Relaxed surfaces of Be2Ni2Si (P3m1)

Miller indices refer to the conventional cell with roughly a = 3.7 Å, c = 4.5 Å. A slab's termination, or an adsorbate's site, needn't be the most stable one. Unless it was free, the lattice is the bulk crystal's, which may come from another functional.

A (10-10) slab (10 Be, 10 Ni and 5 Si atoms), relaxed in r2SCAN with the first 8 atoms held:
25
Lattice="3.6541 0 0 0 4.5439 0 0 0 28.7477" pbc="T T F"
Be 1.827 1.589 12.264
Ni 1.827 3.853 12.264
Be 0 0.126 13.319
Ni 1.827 0.647 14.374
Si 1.827 2.873 14.374
Be 0 1.589 15.429
Ni 0 3.853 15.429
Be 1.827 0.126 16.484
Be 0 0.382 7.164
Ni 1.827 0.641 8.04
Si 1.827 2.867 8.112
Be 0 1.599 9.124
Ni 0 3.848 9.085
Be 1.827 0.062 10.158
Ni 0 0.648 11.203
Si 0 2.877 11.209
Ni 0 0.648 17.536
Si 0 2.871 17.533
Be 1.827 1.586 18.609
Ni 1.827 3.849 18.591
Be 0 0.07 19.625
Si 1.827 2.866 20.709
Ni 1.827 0.641 20.752
Be 0 1.583 21.41
Ni 0 3.817 21.619

A (10-10) slab (20 Be, 20 Ni and 10 Si atoms), relaxed in r2SCAN with the first 20 atoms held:
50
Lattice="3.6541 0 0 0 9.0879 0 0 0 29.8025" pbc="T T F"
Be 1.827 1.589 12.264
Ni 1.827 3.853 12.264
Be 1.827 6.133 12.264
Ni 1.827 8.397 12.264
Be 0 0.126 13.319
Be 0 4.67 13.319
Ni 1.827 0.647 14.374
Si 1.827 2.873 14.374
Ni 1.827 5.191 14.374
Si 1.827 7.416 14.374
Be 0 1.589 15.429
Ni 0 3.853 15.429
Be 0 6.133 15.429
Ni 0 8.397 15.429
Be 1.827 0.126 16.484
Be 1.827 4.67 16.484
Ni 0 0.647 17.538
Si 0 2.873 17.538
Ni 0 5.191 17.538
Si 0 7.416 17.538
Be 0 0.428 7.17
Ni 1.827 5.183 8.038
Ni 1.827 0.622 8.072
Si 1.827 2.828 8.171
Si 1.827 7.421 8.18
Be 0 1.581 9.141
Ni 0 3.844 9.061
Be 0 6.114 9.094
Ni 0 8.389 9.1
Be 1.827 4.697 10.128
Be 1.827 0.056 10.179
Ni 0 0.658 11.218
Si 0 2.886 11.208
Ni 0 5.188 11.194
Si 0 7.414 11.205
Be 1.827 1.573 18.587
Be 1.827 6.142 18.592
Ni 1.827 8.388 18.585
Ni 1.827 3.848 18.667
Be 0 0.1 19.627
Be 0 4.849 19.603
Ni 1.827 0.619 20.747
Si 1.827 2.808 20.732
Si 1.827 7.415 20.712
Ni 1.827 5.219 20.756
Be 0 1.604 21.493
Ni 0 3.856 21.586
Be 0 6.114 21.566
Ni 0 8.377 21.613
Be 1.827 4.207 22.579

A (0001) slab (12 Be, 12 Ni and 6 Si atoms), relaxed in r2SCAN with the first 12 atoms held:
30
Lattice="3.6541 0 0 0 6.329 0 0 0 27.6118" pbc="T T F"
Si 0 2.11 11.534
Si 1.827 5.274 11.534
Ni 1.827 1.055 12.514
Ni 0 4.219 12.514
Be 0 0 13.331
Be 1.827 3.165 13.331
Ni 0 2.11 13.853
Ni 1.827 5.274 13.853
Be 1.827 1.055 14.795
Be 0 4.219 14.795
Si 0 2.11 16.078
Si 1.827 5.274 16.078
Si 1.827 5.3 7.135
Ni 0 4.176 7.938
Ni 1.827 1.114 8.013
Be 0 6.313 8.529
Be 1.827 3.203 8.897
Ni 0 2.083 9.281
Ni 1.827 5.32 9.354
Be 0 4.223 10.226
Be 1.827 1.065 10.255
Ni 1.827 1.103 17.023
Ni 0 4.188 17.085
Be 0 6.324 17.283
Be 1.827 3.201 18.079
Ni 0 2.015 18.443
Ni 1.827 5.409 18.529
Be 0 4.092 19.212
Be 1.827 1.287 19.268
Si 0 6.319 19.637

A (01-11) slab (12 Be, 12 Ni and 6 Si atoms), relaxed in r2SCAN with the first 10 atoms held:
30
Lattice="3.6541 0 0 -1.827 5.5373 0 0 0 28.563" pbc="T T F"
Si 0 1.04 12.184
Ni 1.827 2.447 12.489
Be 0 3.72 12.888
Ni 1.827 4.751 13.455
Be 1.827 0.59 13.782
Si 1.827 2.848 14.78
Ni 0 4.256 15.086
Be 1.827 5.529 15.485
Ni 1.827 1.022 16.052
Be 0 2.398 16.379
Si 1.827 3.106 7.261
Ni 0 4.367 7.388
Be 0 0.063 7.689
Ni 1.827 1.129 8.241
Be 0 2.436 8.579
Si 0 4.802 9.637
Ni 0 0.641 9.908
Be 1.827 1.951 10.255
Ni 0 2.953 10.859
Be 1.827 4.326 11.206
Si 0 4.667 17.312
Ni 0 0.588 17.807
Be 1.827 2.026 17.877
Be 1.827 4.109 18.638
Ni 0 2.907 18.808
Ni 1.827 1.556 20
Si 0 0.367 20.149
Ni 1.827 3.751 20.669
Be 0 4.829 20.831
Be 0 2.571 20.95

A (11-20) slab (12 Be, 12 Ni and 6 Si atoms), relaxed in r2SCAN:
30
Lattice="4.5439 0 0 0 6.329 0 0 0 23.1151" pbc="T T F"
Be 0.002 0.012 7.039
Ni 0.623 4.237 6.971
Si 2.853 4.209 7.011
Ni 3.873 2.163 7.109
Be 1.604 2.207 7.174
Ni 0.672 1.034 8.789
Si 2.887 1.03 8.825
Be 0.163 3.179 8.834
Be 1.577 5.246 8.794
Ni 3.842 5.257 8.824
Be 1.604 2.098 10.638
Ni 3.87 2.086 10.635
Be 0.151 6.307 10.63
Ni 0.661 4.206 10.659
Si 2.884 4.194 10.652
Ni 0.661 1.041 12.456
Si 2.884 1.03 12.463
Be 0.151 3.142 12.485
Be 1.604 5.263 12.477
Ni 3.87 5.251 12.48
Be 0.163 0.015 14.281
Be 1.577 2.081 14.321
Ni 3.842 2.092 14.292
Ni 0.672 4.198 14.326
Si 2.887 4.195 14.29
Be 1.604 5.372 15.941
Ni 3.873 5.328 16.007
Si 2.853 1.044 16.105
Ni 0.623 1.072 16.145
Be 0.002 3.177 16.076

A (02-21) slab (14 Be, 14 Ni and 7 Si atoms), relaxed in r2SCAN with the first 12 atoms held:
35
Lattice="3.6541 0 0 -1.827 9.6231 0 0 0 24.4565" pbc="T T F"
Ni 1.827 5.373 10.745
Ni 0 1.999 10.803
Be 1.827 3.235 11.49
Be 0 6.491 11.473
Si 1.827 9.432 11.566
Ni 1.827 1.082 12.239
Ni 1.827 7.331 12.297
Be 0 2.2 12.967
Be 0 8.567 12.984
Si 1.827 5.141 13.06
Ni 0 6.414 13.734
Ni 1.827 3.039 13.792
Be 0 0.374 7.081
Si 1.827 3.071 7.328
Ni 1.827 0.924 7.849
Ni 0.001 4.282 7.808
Be 0 2.154 8.538
Be 1.827 5.397 8.457
Si 0 8.41 8.666
Ni 0 0.01 9.264
Ni 0 6.285 9.265
Be 1.827 1.107 10.012
Be 1.827 7.49 9.975
Si 0 4.117 10.102
Be 0 4.271 14.463
Be 1.827 7.51 14.459
Si 1.827 0.873 14.609
Ni 0 2.122 15.201
Ni 0 8.392 15.336
Be 1.827 9.53 15.684
Be 1.827 3.089 15.977
Si -0.001 6.193 16.043
Ni 1.826 7.357 16.61
Ni -0.001 4.053 16.686
Be 1.827 5.139 16.937

A (11-22) slab (16 Be, 16 Ni and 8 Si atoms), relaxed in r2SCAN with the first 15 atoms held:
40
Lattice="5.8309 0 0 0 6.329 0 0 0 24.8637" pbc="T T F"
Ni 1.858 5.274 10.749
Be 4.78 2.11 10.755
Be 2.494 3.165 11.261
Ni 2.9 1.055 11.588
Si 5.78 4.219 11.559
Ni 0.713 2.11 12.173
Be 3.635 5.274 12.179
Be 1.349 0 12.685
Si 4.635 1.055 12.983
Ni 1.756 4.219 13.012
Be 2.49 2.11 13.602
Ni 5.399 5.274 13.597
Be 0.204 3.165 14.109
Ni 0.611 1.055 14.436
Si 3.49 4.219 14.406
Si 3.568 1.04 7.256
Ni 0.467 4.501 7.557
Be 1.156 2.275 8.025
Ni 3.985 5.301 7.969
Be 1.761 0.005 8.342
Be 4.872 3.071 8.403
Ni 5.397 0.922 8.556
Si 2.251 4.093 8.771
Ni 3.036 2.005 9.258
Be 0.015 5.242 9.444
Be 3.749 6.323 9.904
Si 1.065 1.101 10.233
Ni 4.051 4.167 10.169
Be 1.345 5.216 14.907
Ni 4.269 2.172 14.976
Be 4.65 0.004 15.316
Si 2.445 1.075 15.702
Ni 5.265 4.333 15.985
Be 0.097 2.186 16.383
Ni 2.949 5.314 16.473
Be 0.591 6.29 16.726
Be 3.514 3.123 16.824
Ni 4.275 0.957 17.173
Si 1.319 3.992 17.15
Ni 1.828 1.851 17.639

A (11-21) slab (28 Be, 28 Ni and 14 Si atoms), relaxed in r2SCAN with the first 26 atoms held:
70
Lattice="5.8309 0 0 1.0387 10.6317 0 0 0 25.8459" pbc="T T F"
Be 1.239 1.711 10.926
Be 4.673 7.027 10.926
Si 3.383 2.837 11.405
Si 0.987 8.153 11.405
Ni 3.002 0.572 11.771
Ni 0.606 5.888 11.771
Be 5.929 3.704 12.075
Be 3.533 9.02 12.075
Ni 5.19 1.67 12.27
Ni 2.794 6.986 12.27
Be 2.384 4.739 12.621
Be 5.818 10.055 12.621
Si 1.094 0.549 13.1
Si 4.528 5.865 13.1
Ni 4.147 3.6 13.466
Ni 1.751 8.915 13.466
Be 3.639 1.416 13.771
Be 1.243 6.732 13.771
Ni 0.504 4.698 13.965
Ni 3.939 10.013 13.965
Be 5.925 2.451 14.317
Be 3.529 7.767 14.317
Si 2.239 3.577 14.795
Si 5.673 8.893 14.795
Ni 1.858 1.312 15.161
Ni 5.292 6.627 15.161
Ni 2.901 3.344 7.414
Ni 6.493 8.8 7.419
Be 2.391 1.229 7.798
Be 2.736 9.65 7.841
Si 2.314 7.387 7.884
Be 5.997 6.729 8.043
Si 4.491 2.021 8.129
Ni 1.799 5.228 8.436
Ni 5.02 10.446 8.36
Be 4.538 8.31 8.486
Ni 0.465 0.806 8.672
Be 1.199 2.936 8.662
Ni 4.002 6.208 8.803
Be 3.553 4.012 9.339
Be 1.093 9.355 9.38
Si 5.696 5.095 9.703
Si 3.263 10.501 9.838
Ni 2.912 8.198 10.042
Ni 5.326 2.83 10.063
Be 4.741 0.699 10.324
Be 2.455 6 10.394
Ni 1.662 3.961 10.567
Ni 5.087 9.25 10.556
Be 4.778 4.462 15.466
Be 2.422 9.787 15.494
Ni 4.043 2.418 15.678
Ni 1.647 7.736 15.679
Be 3.594 0.17 16.021
Be 1.213 5.531 16.011
Si 5.803 1.302 16.454
Si 3.377 6.591 16.459
Ni 6.446 9.645 16.83
Ni 2.997 4.365 16.888
Be 2.459 2.232 17.146
Be 5.818 7.566 17.098
Ni 5.162 5.442 17.383
Ni 1.728 0.137 17.465
Be 4.836 3.241 17.525
Be 2.511 8.609 17.485
Si 1.071 4.248 17.958
Si 4.581 9.611 18.1
Ni 4.148 7.437 18.409
Ni 0.721 2.119 18.455
Be 5.635 0.118 18.556

A (20-21) slab (56 Be, 56 Ni and 28 Si atoms), relaxed in r2SCAN with the first 52 atoms held:
140
Lattice="9.795 0 0 -2.7263 14.3597 0 0 0 24.2516" pbc="T T F"
Be 2.97 2.423 10.305
Be 2.288 6.013 10.305
Be 1.606 9.603 10.305
Be 0.925 13.193 10.305
Ni 7.109 1.35 10.535
Ni 6.427 4.94 10.535
Ni 5.746 8.53 10.535
Ni 5.064 12.12 10.535
Si 1.302 0.247 10.71
Si 0.62 3.837 10.71
Si -0.061 7.427 10.71
Si -0.743 11.017 10.71
Be 9.225 1.751 11.285
Be 8.543 5.341 11.285
Be 7.862 8.931 11.285
Be 7.18 12.521 11.285
Ni 3.453 0.656 11.473
Ni 2.772 4.246 11.473
Ni 2.09 7.835 11.473
Ni 1.409 11.425 11.473
Be 7.185 3.224 11.799
Be 6.504 6.814 11.799
Be 5.822 10.404 11.799
Be 5.141 13.994 11.799
Ni 1.53 2.15 12.029
Ni 0.848 5.74 12.029
Ni 0.167 9.33 12.029
Ni -0.515 12.92 12.029
Si 5.518 1.048 12.205
Si 4.836 4.638 12.205
Si 4.155 8.227 12.205
Si 3.473 11.817 12.205
Be 3.646 2.552 12.779
Be 2.964 6.142 12.779
Be 2.283 9.732 12.779
Be 1.601 13.322 12.779
Ni 7.669 1.456 12.967
Ni 6.988 5.046 12.967
Ni 6.306 8.636 12.967
Ni 5.624 12.226 12.967
Be 2.288 0.434 13.294
Be 1.606 4.024 13.294
Be 0.925 7.614 13.294
Be 0.243 11.204 13.294
Ni 5.746 2.951 13.523
Ni 5.064 6.541 13.523
Ni 4.383 10.13 13.523
Ni 3.701 13.72 13.523
Si -0.061 1.848 13.699
Si -0.743 5.438 13.699
Si -1.424 9.028 13.699
Si -2.106 12.618 13.699
Ni -0.162 1.828 7.098
Ni -0.844 5.418 7.098
Ni -1.525 9.008 7.098
Ni -2.207 12.598 7.098
Ni 7.633 3.31 7.664
Ni 6.951 6.899 7.664
Ni 6.27 10.489 7.664
Ni 5.588 14.079 7.664
Si 1.869 2.214 7.905
Si 1.188 5.804 7.905
Si 0.506 9.394 7.905
Si -0.175 12.984 7.905
Be 6.475 1.23 8.016
Be 5.794 4.82 8.016
Be 5.112 8.409 8.016
Be 4.43 11.999 8.016
Be 0.689 0.13 8.336
Be 0.008 3.72 8.336
Be -0.674 7.31 8.336
Be -1.355 10.9 8.336
Ni 4.162 2.649 8.414
Ni 3.481 6.239 8.414
Ni 2.799 9.829 8.414
Ni 2.118 13.419 8.414
Be 8.581 1.629 8.852
Be 7.899 5.219 8.852
Be 7.218 8.809 8.852
Be 6.536 12.399 8.852
Ni 2.886 0.548 8.985
Ni 2.204 4.138 8.985
Ni 1.523 7.728 8.985
Ni 0.841 11.317 8.985
Si 6.145 3.026 9.369
Si 5.463 6.616 9.369
Si 4.782 10.206 9.369
Si 4.1 13.796 9.369
Be 4.96 0.941 9.768
Be 4.278 4.531 9.768
Be 3.597 8.121 9.768
Be 2.915 11.711 9.768
Ni 8.358 3.447 10.037
Ni 7.676 7.036 10.037
Ni 6.995 10.626 10.037
Ni 6.313 14.216 10.037
Be 7.838 3.347 14.246
Be 7.156 6.937 14.246
Be 6.475 10.527 14.246
Be 5.793 14.117 14.246
Ni 2.055 2.25 14.548
Ni 1.374 5.84 14.548
Ni 0.692 9.43 14.548
Ni 0.01 13.02 14.548
Be 6.499 1.234 14.759
Be 5.817 4.824 14.759
Be 5.136 8.413 14.759
Be 4.454 12.003 14.759
Ni 0.866 0.165 15.024
Ni 0.184 3.754 15.024
Ni -0.497 7.344 15.024
Ni -1.179 10.934 15.024
Si 4.169 2.651 15.219
Si 3.488 6.241 15.219
Si 2.806 9.831 15.219
Si 2.124 13.421 15.219
Be 3.061 0.581 15.518
Be 2.379 4.171 15.518
Be 1.698 7.761 15.518
Be 1.016 11.351 15.518
Ni 6.345 3.064 16.025
Ni 5.663 6.654 16.025
Ni 4.981 10.244 16.025
Ni 4.3 13.834 16.025
Be 0.307 1.918 16.144
Be -0.375 5.508 16.144
Be -1.056 9.098 16.144
Be -1.738 12.688 16.144
Ni 5.132 0.974 16.384
Ni 4.45 4.564 16.384
Ni 3.768 8.154 16.384
Ni 3.087 11.744 16.384
Si 8.444 3.462 16.58
Si 7.762 7.052 16.58
Si 7.081 10.642 16.58
Si 6.399 14.232 16.58
Be 7.474 1.419 16.833
Be 6.792 5.008 16.833
Be 6.111 8.598 16.833
Be 5.429 12.188 16.833
